Relaxed structures from a DFT study of Sc(acac)3 adsorbed on Al/Sc-terminated Al3Sc(111) precovered with 1.5 acac per nm²

They can include metastable forms and reference structures, such as a clean host or a free molecule. Learned potentials proposed many of the starting structures, and made any amorphous part.

A slab (Al84C30H42O12Sc29), relaxed in rev-vdW-DF2 with the first 56 atoms held:
197
Lattice="15.3199 0 0 -7.66 13.2674 0 0 0 30" pbc="T T F"
Sc 0 0 6
Al 7.66 0 6
Al 2.736 0.948 6
Al 10.396 0.948 6
Sc 5.471 1.895 6
Al 13.131 1.895 6
Al 0.547 2.843 6
Al 8.207 2.843 6
Al 3.283 3.791 6
Sc 10.943 3.791 6
Al -1.641 4.738 6
Al 6.019 4.738 6
Sc 1.094 5.686 6
Al 8.754 5.686 6
Al -3.83 6.634 6
Al 3.83 6.634 6
Al -1.094 7.581 6
Sc 6.566 7.581 6
Al 1.641 8.529 6
Al 9.301 8.529 6
Sc -3.283 9.477 6
Al 4.377 9.477 6
Al -0.547 10.424 6
Al 7.113 10.424 6
Al -5.471 11.372 6
Sc 2.189 11.372 6
Al -2.736 12.32 6
Al 4.924 12.32 6
Al 6.019 0.316 8.364
Al 13.678 0.316 8.364
Al 1.094 1.264 8.364
Sc 8.754 1.264 8.364
Al 3.83 2.211 8.364
Al 11.49 2.211 8.364
Sc -1.094 3.159 8.364
Al 6.566 3.159 8.364
Al 1.641 4.107 8.364
Al 9.301 4.107 8.364
Sc 4.377 5.054 8.364
Al 12.037 5.054 8.364
Al -0.547 6.002 8.364
Al 7.113 6.002 8.364
Al 2.189 6.95 8.364
Sc 9.848 6.95 8.364
Al -2.736 7.897 8.364
Al 4.924 7.897 8.364
Sc 0 8.845 8.364
Al 7.66 8.845 8.364
Al -4.924 9.793 8.364
Al 2.736 9.793 8.364
Al -2.189 10.74 8.364
Sc 5.471 10.74 8.364
Al 0.547 11.688 8.364
Al 8.207 11.688 8.364
Sc -4.377 12.636 8.364
Al 3.283 12.636 8.364
Al 4.36 0.631 10.743
Sc 12.073 0.666 10.703
Sc 2.226 2.528 10.675
Al 12.578 3.495 10.713
Sc -2.184 6.293 10.729
Al 5.481 6.346 10.717
Al -1.654 9.145 10.749
Sc 8.73 10.12 10.707
Al 1.144 10.155 10.694
Al 6.596 12.092 10.686
Al -0.526 1.626 10.834
Al 7.127 1.584 10.761
Al 9.835 2.492 10.803
Al 4.929 3.515 10.754
Al 0.025 4.396 10.752
Al 2.78 5.364 10.776
Al 10.368 5.428 10.812
Al 0.542 7.232 10.776
Al 8.215 7.294 10.764
Al -4.37 8.209 10.765
Sc 3.276 8.229 10.815
Al 6.007 9.213 10.775
Al -3.856 11.073 10.755
Al 3.823 11.061 10.789
Sc -1.117 11.988 10.779
Al 1.678 12.933 10.764
Al -6.021 12.979 10.792
Sc 7.68 4.41 10.86
Al 4.937 12.251 12.929
Al 1.5 8.514 13.022
Al -0.522 10.306 12.951
Al 7.064 10.573 13.024
Al -5.442 11.373 13.009
Al 0.062 13.26 12.996
Al 10.428 0.831 13.111
Sc 5.509 1.944 13.125
Al 0.635 2.855 13.118
Sc 10.914 3.78 13.116
Al -1.618 4.605 13.086
Al 5.888 4.873 13.059
Al 3.779 6.541 13.141
Al 11.46 6.668 13.149
Sc 6.543 7.681 13.146
Sc -3.248 9.529 13.148
Al 2.776 0.96 13.203
Al 13.052 1.968 13.189
Al 3.308 3.738 13.168
Sc 1.109 5.608 13.188
Al -1.159 7.476 13.162
Al 9.367 8.525 13.155
Al 4.425 9.394 13.238
Al -2.866 12.412 13.201
Sc -0.023 0.074 13.389
Al 8.281 2.634 13.385
Al 8.756 5.844 13.38
Sc 2.168 11.294 13.403
O 7.429 9.357 14.364
O 9.42 3.479 14.591
O -1.579 10.138 14.568
O 13.814 1.07 14.702
O 6.866 2.526 14.682
O 3.627 10.246 14.705
O 1.687 8.208 14.858
O -0.851 7.421 15.041
C 6.198 8.893 15.049
C -2.206 11.405 14.999
C 2.12 6.873 15.139
C 8.896 4.726 15.192
H 6.942 6.793 15.158
O 0.887 11.168 15.298
O -7.119 12.626 15.254
C -0.32 6.222 15.492
C 1.047 6.011 15.586
H -4.074 10.395 15.553
C -1.222 12.327 15.588
C 6.726 3.456 15.691
H -2.238 5.261 15.749
H 10.885 5.463 15.692
H 4.084 7.558 15.696
C 0.137 12.236 15.728
C 6.656 7.663 15.81
Sc 0.097 9.246 15.78
C 4.394 10.485 15.798
H 9.412 0.384 15.886
H 4.609 3.183 15.939
C 7.62 4.453 15.896
C 5.609 9.908 15.944
C 13.606 1.069 16.009
C -3.351 11.125 15.967
H -1.673 13.228 16.015
H 11.519 1.572 16.068
H 1.354 5.068 16.05
C 3.317 6.871 16.069
H -3.92 12.054 16.131
H 12.6 2.953 16.203
C 9.928 5.235 16.191
H 3.752 5.863 16.154
C -1.284 5.391 16.285
H 3.647 12.418 16.278
H 7.579 7.899 16.374
C 8.558 0.02 16.484
C 12.473 1.903 16.514
H -0.86 4.404 16.515
H 5.889 7.287 16.496
C 7.794 12.729 16.466
C 5.529 3.215 16.554
H 7.92 0.882 16.719
H 7.39 5.123 16.728
H 9.579 6.168 16.662
C 3.814 11.447 16.775
C 14.39 0.302 16.861
H 6.174 10.158 16.852
H -2.985 10.738 16.932
H 10.109 4.483 16.984
H 5.609 2.238 17.064
H 3.018 7.225 17.074
H 8.699 10.898 17.095
H 2.838 11.079 17.122
H -1.511 5.913 17.234
H 5.422 3.998 17.317
O -1.356 8.999 17.27
H 1.301 12.869 17.421
O 1.302 9.23 17.5
C -6.782 11.913 17.488
H 12.396 1.855 17.608
H 4.49 11.595 17.627
H -5.786 12.356 17.657
H 14.142 0.336 17.923
H 8.011 11.864 18.45
C -1.336 8.747 18.524
H -3.168 7.652 18.624
C 1.103 8.995 18.743
H -3.319 9.363 19.034
H 3.071 8.318 19.236
C -2.675 8.479 19.159
C -0.16 8.722 19.292
C 2.325 9.03 19.622
H 2.784 10.029 19.563
H -2.596 8.235 20.225
H -0.235 8.513 20.357
H 2.098 8.795 20.668

A slab (Al84C30H42O12Sc29), relaxed in rev-vdW-DF2 with the first 56 atoms held:
197
Lattice="15.3199 0 0 -7.66 13.2674 0 0 0 30" pbc="T T F"
Sc 0 0 6
Al 7.66 0 6
Al 2.736 0.948 6
Al 10.396 0.948 6
Sc 5.471 1.895 6
Al 13.131 1.895 6
Al 0.547 2.843 6
Al 8.207 2.843 6
Al 3.283 3.791 6
Sc 10.943 3.791 6
Al -1.641 4.738 6
Al 6.019 4.738 6
Sc 1.094 5.686 6
Al 8.754 5.686 6
Al -3.83 6.634 6
Al 3.83 6.634 6
Al -1.094 7.581 6
Sc 6.566 7.581 6
Al 1.641 8.529 6
Al 9.301 8.529 6
Sc -3.283 9.477 6
Al 4.377 9.477 6
Al -0.547 10.424 6
Al 7.113 10.424 6
Al -5.471 11.372 6
Sc 2.189 11.372 6
Al -2.736 12.32 6
Al 4.924 12.32 6
Al 6.019 0.316 8.364
Al 13.678 0.316 8.364
Al 1.094 1.264 8.364
Sc 8.754 1.264 8.364
Al 3.83 2.211 8.364
Al 11.49 2.211 8.364
Sc -1.094 3.159 8.364
Al 6.566 3.159 8.364
Al 1.641 4.107 8.364
Al 9.301 4.107 8.364
Sc 4.377 5.054 8.364
Al 12.037 5.054 8.364
Al -0.547 6.002 8.364
Al 7.113 6.002 8.364
Al 2.189 6.95 8.364
Sc 9.848 6.95 8.364
Al -2.736 7.897 8.364
Al 4.924 7.897 8.364
Sc 0 8.845 8.364
Al 7.66 8.845 8.364
Al -4.924 9.793 8.364
Al 2.736 9.793 8.364
Al -2.189 10.74 8.364
Sc 5.471 10.74 8.364
Al 0.547 11.688 8.364
Al 8.207 11.688 8.364
Sc -4.377 12.636 8.364
Al 3.283 12.636 8.364
Al 4.341 0.622 10.741
Sc 12.045 0.634 10.746
Al -0.518 1.575 10.713
Al 7.083 1.605 10.722
Sc 2.189 2.498 10.716
Sc -2.175 6.31 10.689
Al 5.479 6.337 10.704
Al 8.217 7.27 10.743
Sc 3.257 8.188 10.737
Al -1.673 9.147 10.737
Al 5.981 9.175 10.739
Al 1.121 10.166 10.679
Al -3.848 11.055 10.733
Al -5.994 12.937 10.715
Al 9.859 2.561 10.809
Al 4.917 3.53 10.775
Al 12.612 3.466 10.816
Al 0.02 4.4 10.761
Sc 7.678 4.441 10.809
Al 2.755 5.339 10.793
Al 0.549 7.243 10.795
Al -4.377 8.199 10.768
Sc 8.691 10.103 10.783
Al 3.781 11.085 10.773
Sc -1.131 11.991 10.768
Al 6.548 12.001 10.769
Al 1.615 12.958 10.77
Al 10.402 5.393 10.862
Al 4.351 9.536 12.949
Al -0.56 10.292 12.943
Al 7.554 0.14 13.001
Al 10.325 0.887 13.03
Al -1.549 4.672 13.044
Al 1.583 8.595 13.019
Al -5.377 11.405 12.968
Al 13.256 1.87 13.093
Sc 5.428 1.969 13.074
Al 3.239 3.758 13.145
Al 5.961 4.861 13.118
Al -1.137 7.474 13.146
Sc 6.557 7.648 13.1
Al 9.389 8.456 13.076
Al 4.954 12.252 13.132
Sc -7.58 13.255 13.067
Al 2.776 0.948 13.243
Al 0.546 2.804 13.241
Al 8.224 2.767 13.243
Sc 1.153 5.648 13.208
Al -3.823 6.637 13.153
Al 3.828 6.569 13.213
Sc -3.244 9.516 13.151
Sc 11.006 3.722 13.299
Al 7.049 10.453 13.262
Sc 1.987 11.428 13.326
Al -2.797 12.443 13.313
Al 8.753 5.818 13.446
O 6.551 3.353 14.348
O 12.013 2.193 14.511
O 2.782 13.034 14.475
O 9.306 3.39 14.597
O -1.588 10.045 14.569
O 7.55 11.767 14.62
O 6.973 9.106 14.68
O 1.837 8.341 14.851
O -0.676 7.467 14.994
C 4.076 12.549 15.024
C 2.32 7.011 15.117
C -2.266 11.267 15.061
O 0.795 11.166 15.217
C 8.938 4.668 15.257
H 3.397 10.441 15.257
H -4.17 10.196 15.402
H 11.041 5.169 15.617
C 1.255 6.147 15.628
C -0.11 6.347 15.575
C 12.375 1.629 15.724
C 6.631 3.763 15.684
H 4.28 7.747 15.708
Sc 0.157 9.276 15.801
C 3.849 11.272 15.83
C -1.328 12.117 15.82
C 12.31 0.299 15.924
H -1.953 5.282 15.885
C -3.443 10.844 15.938
C 7.73 11.651 15.936
C 0.033 12.086 15.905
H 4.517 3.671 16.043
C 7.255 9.208 15.979
C 7.718 4.451 16.077
C 3.495 7.077 16.093
H 9.163 0.356 16.245
C 10.091 5.059 16.171
H 1.582 5.249 16.16
H 4.825 10.896 16.18
H -4.016 11.734 16.246
H -6.169 13.22 16.198
H -1.429 2.988 16.315
H 3.935 6.081 16.252
H 8.062 7.271 16.265
H -0.192 0.459 16.389
C -1.065 5.605 16.448
H -1.821 12.889 16.42
C 5.465 3.358 16.518
H 5.418 2.257 16.609
H 9.9 6.036 16.645
H 6.327 7.358 16.564
C 7.598 10.42 16.576
C -7.15 12.902 16.61
C 12.952 2.576 16.717
C 7.272 7.91 16.704
H 3.199 11.445 16.704
H -3.098 10.295 16.828
C 0.782 13.017 16.813
H 12.278 3.42 16.918
H -0.587 4.737 16.917
H 5.033 13.205 16.884
H 10.23 4.303 16.967
H 7.728 4.81 17.111
H 3.148 7.482 17.061
H -1.412 6.295 17.238
H 7.747 0.413 17.345
O -1.203 8.932 17.364
H 5.533 3.789 17.526
O 1.437 9.429 17.46
H 7.798 10.398 17.648
H 1.358 12.44 17.556
H 13.167 2.063 17.665
H -7.063 12.777 17.697
H 7.466 8.036 17.777
C -1.134 8.938 18.644
C 1.282 9.41 18.73
H -2.859 7.727 19.01
H -3.149 9.466 19.124
H 3.288 8.909 19.274
H 2.939 10.64 19.283
C -2.425 8.672 19.37
C 0.049 9.175 19.36
C 2.524 9.654 19.545
H 0.011 9.165 20.448
H -2.296 8.627 20.458
H 2.337 9.612 20.625

A slab (Al84C30H42O12Sc29, net moment 0.2 μB), relaxed in rev-vdW-DF2 with the first 56 atoms held:
197
Lattice="15.3199 0 0 -7.66 13.2674 0 0 0 30" pbc="T T F"
Sc 0 0 6
Al 7.66 0 6
Al 2.736 0.948 6
Al 10.396 0.948 6
Sc 5.471 1.895 6
Al 13.131 1.895 6
Al 0.547 2.843 6
Al 8.207 2.843 6
Al 3.283 3.791 6
Sc 10.943 3.791 6
Al -1.641 4.738 6
Al 6.019 4.738 6
Sc 1.094 5.686 6
Al 8.754 5.686 6
Al -3.83 6.634 6
Al 3.83 6.634 6
Al -1.094 7.581 6
Sc 6.566 7.581 6
Al 1.641 8.529 6
Al 9.301 8.529 6
Sc -3.283 9.477 6
Al 4.377 9.477 6
Al -0.547 10.424 6
Al 7.113 10.424 6
Al -5.471 11.372 6
Sc 2.189 11.372 6
Al -2.736 12.32 6
Al 4.924 12.32 6
Al 6.019 0.316 8.364
Al 13.678 0.316 8.364
Al 1.094 1.264 8.364
Sc 8.754 1.264 8.364
Al 3.83 2.211 8.364
Al 11.49 2.211 8.364
Sc -1.094 3.159 8.364
Al 6.566 3.159 8.364
Al 1.641 4.107 8.364
Al 9.301 4.107 8.364
Sc 4.377 5.054 8.364
Al 12.037 5.054 8.364
Al -0.547 6.002 8.364
Al 7.113 6.002 8.364
Al 2.189 6.95 8.364
Sc 9.848 6.95 8.364
Al -2.736 7.897 8.364
Al 4.924 7.897 8.364
Sc 0 8.845 8.364
Al 7.66 8.845 8.364
Al -4.924 9.793 8.364
Al 2.736 9.793 8.364
Al -2.189 10.74 8.364
Sc 5.471 10.74 8.364
Al 0.547 11.688 8.364
Al 8.207 11.688 8.364
Sc -4.377 12.636 8.364
Al 3.283 12.636 8.364
Al 4.392 0.629 10.723
Sc 12.08 0.619 10.735
Al 7.129 1.593 10.743
Sc 2.211 2.494 10.723
Al 12.592 3.479 10.722
Al 0.024 4.436 10.713
Sc -2.172 6.296 10.703
Al 5.474 6.333 10.712
Sc 3.26 8.206 10.743
Al 1.119 10.136 10.676
Al 3.853 11.042 10.749
Al 6.585 12.014 10.735
Al 1.676 12.943 10.733
Al -0.548 1.605 10.784
Al 9.846 2.491 10.791
Al 4.914 3.509 10.758
Al 2.789 5.35 10.788
Al 10.379 5.388 10.785
Al 0.535 7.251 10.775
Al 8.196 7.261 10.751
Al -4.36 8.194 10.804
Al -1.675 9.149 10.76
Al 5.996 9.214 10.759
Sc 8.757 10.075 10.764
Al -3.835 11.048 10.76
Sc -1.102 11.991 10.805
Al -6.005 12.953 10.793
Sc 7.676 4.412 10.874
Al 7.729 0.028 12.997
Al 0.534 2.997 12.952
Al 1.569 8.556 13.025
Al -0.554 10.273 12.984
Al -5.45 11.458 12.989
Al 10.443 0.836 13.082
Sc 5.503 1.967 13.112
Sc 10.899 3.754 13.133
Al -1.639 4.635 13.094
Al 5.895 4.913 13.101
Al 11.502 6.567 13.057
Sc 6.522 7.661 13.067
Al 4.373 9.497 13.09
Al 7.087 10.559 13.134
Al 4.869 12.165 13.129
Sc -0.009 0.115 13.236
Al 13.057 1.956 13.166
Al 3.297 3.743 13.179
Sc 1.139 5.668 13.163
Al 3.808 6.612 13.199
Al -1.124 7.514 13.224
Al 9.278 8.481 13.223
Sc -3.292 9.474 13.24
Sc 2.117 11.329 13.188
Al 2.821 0.945 13.291
Al -2.804 12.423 13.266
Al 8.244 2.63 13.359
Al 8.772 5.846 13.394
O 7.729 9.137 14.407
O 13.94 1.025 14.645
O 9.416 3.348 14.589
O 1.434 0.742 14.724
O 6.824 2.559 14.69
O -4.851 8.989 14.667
O -1.49 10.26 14.681
O 1.858 8.264 14.863
C 8.974 4.642 15.144
C 2.285 6.917 15.115
O -0.72 7.511 15.133
O 1.128 11.179 15.131
C -1.97 11.604 15.076
C 1.187 6.064 15.567
C -0.174 6.31 15.555
C 0.485 12.284 15.628
C -0.872 12.466 15.559
C 6.721 3.545 15.65
H 11 5.217 15.689
H 9.939 0.19 15.799
C 7.663 4.505 15.814
H -2.08 5.319 15.792
H 4.301 7.467 15.752
C 7.736 9.108 15.788
Sc 0.299 9.335 15.785
H -3.955 10.997 15.794
C 1.288 1.278 15.937
C 14.098 1.468 15.898
H 4.591 3.464 15.906
C 10.202 8.675 15.944
H 6.438 0.134 16.009
H 12.266 2.574 16.02
H 1.485 5.103 15.999
H 5.587 9.053 16.028
H 3.393 1.617 16.088
C 3.446 6.873 16.107
C -3.051 11.514 16.147
C 10.017 5.064 16.166
H 3.786 5.836 16.247
H -3.511 7.319 16.216
C -1.126 5.447 16.328
H 6.32 10.633 16.287
C 6.479 9.546 16.449
H -3.356 12.535 16.418
C 1.373 13.227 16.386
C 0.035 1.575 16.484
C 5.513 3.421 16.518
H -0.697 4.455 16.524
C 8.904 8.795 16.462
H 8.522 0.903 16.622
C 12.837 1.828 16.607
H 7.447 5.267 16.569
H 9.725 6.012 16.64
H 12.181 0.943 16.689
C 2.532 1.436 16.748
C -3.952 8.197 16.728
H -3.14 8.936 16.778
H 10.122 4.288 16.95
H 5.517 2.448 17.04
H 3.119 7.283 17.08
H -2.677 11.015 17.058
H 2.739 0.51 17.318
H 5.482 4.22 17.271
H -1.355 5.944 17.29
O 1.763 9.546 17.302
H 1.702 12.744 17.323
H 0.049 1.942 17.513
H 2.447 2.262 17.469
H 8.811 8.665 17.543
O -0.889 9.235 17.503
H 6.522 9.362 17.531
H 13.03 2.229 17.61
H -4.238 7.909 17.749
C 1.742 9.674 18.57
C -0.691 9.362 18.767
H 3.547 10.798 18.779
H 3.738 9.058 19.017
C 3.075 9.911 19.23
C 0.566 9.593 19.339
H -2.665 9.981 19.321
H -2.36 8.25 19.508
C -1.911 9.246 19.641
H 2.994 10.048 20.315
H 0.636 9.699 20.42
H -1.679 9.399 20.702

A slab (Al84C30H42O12Sc29, net moment 0.6 μB), relaxed in rev-vdW-DF2 with the first 56 atoms held:
197
Lattice="15.3199 0 0 -7.66 13.2674 0 0 0 30" pbc="T T F"
Sc 0 0 6
Al 7.66 0 6
Al 2.736 0.948 6
Al 10.396 0.948 6
Sc 5.471 1.895 6
Al 13.131 1.895 6
Al 0.547 2.843 6
Al 8.207 2.843 6
Al 3.283 3.791 6
Sc 10.943 3.791 6
Al -1.641 4.738 6
Al 6.019 4.738 6
Sc 1.094 5.686 6
Al 8.754 5.686 6
Al -3.83 6.634 6
Al 3.83 6.634 6
Al -1.094 7.581 6
Sc 6.566 7.581 6
Al 1.641 8.529 6
Al 9.301 8.529 6
Sc -3.283 9.477 6
Al 4.377 9.477 6
Al -0.547 10.424 6
Al 7.113 10.424 6
Al -5.471 11.372 6
Sc 2.189 11.372 6
Al -2.736 12.32 6
Al 4.924 12.32 6
Al 6.019 0.316 8.364
Al 13.678 0.316 8.364
Al 1.094 1.264 8.364
Sc 8.754 1.264 8.364
Al 3.83 2.211 8.364
Al 11.49 2.211 8.364
Sc -1.094 3.159 8.364
Al 6.566 3.159 8.364
Al 1.641 4.107 8.364
Al 9.301 4.107 8.364
Sc 4.377 5.054 8.364
Al 12.037 5.054 8.364
Al -0.547 6.002 8.364
Al 7.113 6.002 8.364
Al 2.189 6.95 8.364
Sc 9.848 6.95 8.364
Al -2.736 7.897 8.364
Al 4.924 7.897 8.364
Sc 0 8.845 8.364
Al 7.66 8.845 8.364
Al -4.924 9.793 8.364
Al 2.736 9.793 8.364
Al -2.189 10.74 8.364
Sc 5.471 10.74 8.364
Al 0.547 11.688 8.364
Al 8.207 11.688 8.364
Sc -4.377 12.636 8.364
Al 3.283 12.636 8.364
Al 4.367 0.649 10.75
Sc 12.055 0.647 10.717
Al 7.116 1.594 10.745
Sc 2.162 2.548 10.704
Al 4.892 3.502 10.737
Al 12.553 3.454 10.711
Al 2.71 5.389 10.714
Al 10.386 5.363 10.729
Sc -2.159 6.294 10.716
Al 0.569 7.269 10.737
Al 8.218 7.268 10.715
Sc 3.309 8.23 10.657
Al 6.022 9.171 10.726
Al 3.845 11.056 10.728
Al -0.54 1.538 10.752
Al 9.83 2.519 10.753
Al -0.016 4.38 10.808
Sc 7.612 4.446 10.839
Al 5.433 6.317 10.757
Al -4.385 8.192 10.82
Al -1.648 9.169 10.781
Al 1.098 10.089 10.793
Sc 8.78 10.124 10.816
Al -3.793 11.055 10.785
Al 6.558 11.955 10.792
Al -5.97 12.959 10.816
Al 1.623 12.999 10.796
Sc -1.062 12.001 10.861
Al 3.27 3.899 12.999
Al -1.696 4.647 13.022
Al 11.5 6.571 12.995
Al 4.836 12.235 13.011
Al 10.39 0.918 13.074
Al 2.76 1.016 13.106
Sc 5.479 2.015 13.118
Al 8.287 2.777 13.106
Sc 1.084 5.701 13.136
Al 8.904 5.746 13.107
Al 3.771 6.642 13.06
Sc 6.562 7.547 13.082
Al -0.953 7.563 13.086
Al 9.266 8.449 13.148
Al 1.745 8.48 13.072
Sc 2.169 11.338 13.116
Al -2.803 12.482 13.092
Al 13.165 1.829 13.222
Sc 10.96 3.739 13.227
Al 4.409 9.482 13.208
Sc 7.634 13.151 13.175
Al 0.498 2.734 13.259
Al 5.923 4.786 13.297
Sc -3.262 9.459 13.283
Al 7.025 10.325 13.265
Al -5.327 11.524 13.267
Al 7.656 0.159 13.431
Al -0.479 10.219 13.397
O -4.896 9.028 14.593
O 0.722 10.975 14.594
O 7.468 11.568 14.578
O 5.851 3.447 14.721
O 6.358 6.098 14.671
O -1.866 10.235 14.733
O -1.505 5.229 14.808
C -0.516 6.251 15.029
O 0.36 3.36 15.067
C -6.441 11.524 15.088
O 13.286 1.497 15.212
C 0.31 12.262 15.183
O 11.498 3.595 15.278
H 1.076 0.436 15.473
C 1.183 4.385 15.502
C 0.751 5.699 15.53
H -2.027 7.701 15.65
H 2.379 12.828 15.585
H 2.907 3.111 15.719
C 9.732 9.211 15.762
C -1.866 11.1 15.802
Sc -1.695 3.49 15.919
H 5.234 12.174 15.853
C 5.921 3.58 16.039
C 6.243 6.041 15.993
H 1.438 6.422 15.978
C -1.049 7.324 15.985
H -0.353 8.176 16.043
C 8.996 10.319 15.969
C -0.927 12.058 15.967
C -6.279 12.763 15.974
C 1.419 12.72 16.117
C 12.478 0.983 16.175
H 9.511 7.134 16.241
C 10.942 2.97 16.325
H 8.948 3.736 16.252
C 2.388 3.918 16.263
H 7.099 7.977 16.326
H -3.952 10.971 16.304
H -5.224 12.9 16.263
H 3.097 4.737 16.448
H 5.335 7.928 16.361
H 8.839 0.441 16.54
H 6.655 1.643 16.508
H 4.891 1.758 16.498
C 6.077 4.825 16.651
C 6.242 7.367 16.665
C 9.875 8.065 16.713
C 5.195 12.905 16.683
C 11.45 1.742 16.756
C 5.811 2.301 16.789
C -2.967 10.87 16.78
H -1.053 12.702 16.841
H -4.38 7.899 16.947
H 8.437 10.37 16.916
H 1.553 11.998 16.946
H -6.889 12.674 16.893
C 9.787 3.654 16.97
H -1.179 6.894 16.992
H 6.214 12.928 17.107
H 2.055 3.496 17.23
H 10.064 4.688 17.241
H -2.909 9.846 17.187
H 4.487 12.547 17.442
O -0.675 2.572 17.526
O -2.322 4.721 17.506
H 10.963 1.291 17.623
H 9.322 8.243 17.646
H -2.905 11.581 17.615
H 6.052 4.848 17.741
H 6.261 7.28 17.76
H 5.819 2.453 17.876
H 9.438 3.12 17.865
C -0.718 2.701 18.796
C -2.208 4.668 18.78
H 1.12 1.689 19.218
H -2.579 6.727 19.222
H 11.307 5.695 19.297
H -0.326 0.691 19.406
C -1.451 3.701 19.459
C -2.941 5.738 19.547
C 0.083 1.698 19.586
H -1.415 3.738 20.547
H -2.815 5.644 20.631
H 0.074 1.903 20.663

A slab (Al84C30H42O12Sc29), relaxed in rev-vdW-DF2 with the first 56 atoms held:
197
Lattice="15.3199 0 0 -7.66 13.2674 0 0 0 30" pbc="T T F"
Sc 0 0 6
Al 7.66 0 6
Al 2.736 0.948 6
Al 10.396 0.948 6
Sc 5.471 1.895 6
Al 13.131 1.895 6
Al 0.547 2.843 6
Al 8.207 2.843 6
Al 3.283 3.791 6
Sc 10.943 3.791 6
Al -1.641 4.738 6
Al 6.019 4.738 6
Sc 1.094 5.686 6
Al 8.754 5.686 6
Al -3.83 6.634 6
Al 3.83 6.634 6
Al -1.094 7.581 6
Sc 6.566 7.581 6
Al 1.641 8.529 6
Al 9.301 8.529 6
Sc -3.283 9.477 6
Al 4.377 9.477 6
Al -0.547 10.424 6
Al 7.113 10.424 6
Al -5.471 11.372 6
Sc 2.189 11.372 6
Al -2.736 12.32 6
Al 4.924 12.32 6
Al 6.019 0.316 8.364
Al 13.678 0.316 8.364
Al 1.094 1.264 8.364
Sc 8.754 1.264 8.364
Al 3.83 2.211 8.364
Al 11.49 2.211 8.364
Sc -1.094 3.159 8.364
Al 6.566 3.159 8.364
Al 1.641 4.107 8.364
Al 9.301 4.107 8.364
Sc 4.377 5.054 8.364
Al 12.037 5.054 8.364
Al -0.547 6.002 8.364
Al 7.113 6.002 8.364
Al 2.189 6.95 8.364
Sc 9.848 6.95 8.364
Al -2.736 7.897 8.364
Al 4.924 7.897 8.364
Sc 0 8.845 8.364
Al 7.66 8.845 8.364
Al -4.924 9.793 8.364
Al 2.736 9.793 8.364
Al -2.189 10.74 8.364
Sc 5.471 10.74 8.364
Al 0.547 11.688 8.364
Al 8.207 11.688 8.364
Sc -4.377 12.636 8.364
Al 3.283 12.636 8.364
Al -0.555 1.585 10.68
Sc 7.663 4.44 10.675
Sc -2.17 6.303 10.666
Al 5.474 6.331 10.742
Sc 3.28 8.233 10.663
Sc -1.111 12.004 10.674
Al 6.57 11.992 10.676
Al -6 12.962 10.675
Al 4.361 0.632 10.758
Al 7.102 1.589 10.761
Al 9.826 2.505 10.8
Sc 2.185 2.555 10.849
Al 4.911 3.512 10.791
Al 12.591 3.461 10.763
Al -0.016 4.392 10.831
Al 2.752 5.39 10.816
Al 10.395 5.366 10.765
Al 0.546 7.297 10.792
Al 8.229 7.272 10.752
Al -4.364 8.183 10.805
Al -1.62 9.146 10.791
Al 6.03 9.201 10.78
Al 1.056 10.094 10.787
Sc 8.794 10.118 10.792
Al -3.837 11.088 10.822
Al 3.843 11.055 10.816
Al 1.613 12.967 10.81
Sc 12.023 0.606 10.876
Sc 7.669 13.238 12.941
Al 7.519 0.025 13.135
Al 2.665 0.776 13.052
Sc 5.401 1.936 13.138
Al 13.312 1.912 13.07
Al 8.093 2.862 13.113
Al -1.657 4.739 13.121
Al 6.08 4.836 13.13
Al 11.554 6.497 13.136
Al 3.906 6.756 13.114
Sc 6.592 7.611 13.076
Al 4.324 9.471 13.111
Al 7.12 10.499 13.119
Al -2.731 12.324 13.124
Sc 10.928 3.719 13.159
Sc 1.127 5.695 13.189
Al 8.785 5.676 13.186
Al -1.08 7.586 13.217
Al 9.334 8.354 13.202
Al 1.613 8.557 13.225
Sc -3.298 9.432 13.181
Al -0.559 10.403 13.206
Sc 2.149 11.405 13.168
Al 10.109 0.997 13.422
Al 0.479 2.756 13.408
Al 3.47 4.015 13.384
Al 5.064 12.182 13.421
Al -5.482 11.475 13.467
O 7.709 9.01 14.325
O -4.863 8.952 14.522
O 4.144 2.739 14.63
O 2.229 4.622 14.617
O 2.644 12.858 14.617
O 10.82 2.239 14.687
C 1.323 3.594 15.163
C -5.175 10.247 15.194
C 3.993 12.636 15.178
H -3.035 10.656 15.506
C 11.731 1.883 15.661
C 3.4 2.195 15.656
H -0.21 5.069 15.685
C 7.841 9.371 15.677
C 12.149 0.606 15.833
H 3.523 10.585 15.77
H 4.683 0.494 15.921
C 2.104 2.535 15.851
H 12.541 3.861 15.934
C 8.944 10.042 16.048
H 5.747 9.194 16.114
C -3.983 10.583 16.076
C 0.396 4.277 16.16
C 3.888 11.526 16.218
H 0.336 9.093 16.38
C 4.189 1.28 16.525
H 7.317 1.363 16.539
C 12.126 3.03 16.533
C 6.722 8.901 16.538
H 0.62 11.427 16.501
H 8.839 0.435 16.573
H 12.908 0.45 16.606
H -0.304 3.546 16.59
H 6.727 7.798 16.601
H -1.377 8.614 16.564
H -4.12 11.561 16.563
H 1.581 2.012 16.655
H 4.879 11.324 16.655
H -3.849 9.82 16.863
H 4.99 1.843 17.032
H 0.983 4.731 16.978
H 3.201 11.817 17.033
H 11.235 3.421 17.053
C -0.505 9.044 17.084
H 9.012 10.348 17.096
C 7.973 0.742 17.173
C -0.174 11.539 17.239
H 3.579 0.798 17.297
H 12.865 2.726 17.285
H -6.431 12.88 17.361
H 6.814 9.305 17.555
C -0.87 10.389 17.649
C -0.468 12.835 17.701
H -0.259 8.361 17.912
H 8.296 1.373 18.015
C -6.634 12.884 18.445
O -1.831 10.403 18.497
H 7.674 12.499 18.621
O -1.385 13.095 18.559
H 1.082 0.662 18.784
O -4.365 12.458 18.988
C -5.575 12.081 19.162
Sc -2.515 11.861 19.824
H 8.316 10.726 20.016
C -5.948 10.983 19.954
C -5.027 10.201 20.681
O -3.774 10.434 20.723
H 10.292 8.105 21.07
O -0.868 11.431 21.052
O 4.938 0.164 21.206
H 8.721 8.888 21.424
C 9.809 9.01 21.466
H 1.73 11.39 21.596
H 5.159 2.71 21.942
C -0.25 12.112 21.94
C 5.731 0.658 22.077
C 1.04 11.52 22.444
C 6.951 0.07 22.453
H -5.19 9.111 22.513
C 5.285 1.945 22.722
H 0.843 10.516 22.849
H 7.552 0.569 23.211
H 4.298 1.795 23.185
H 1.519 12.138 23.212
H 5.992 2.307 23.477
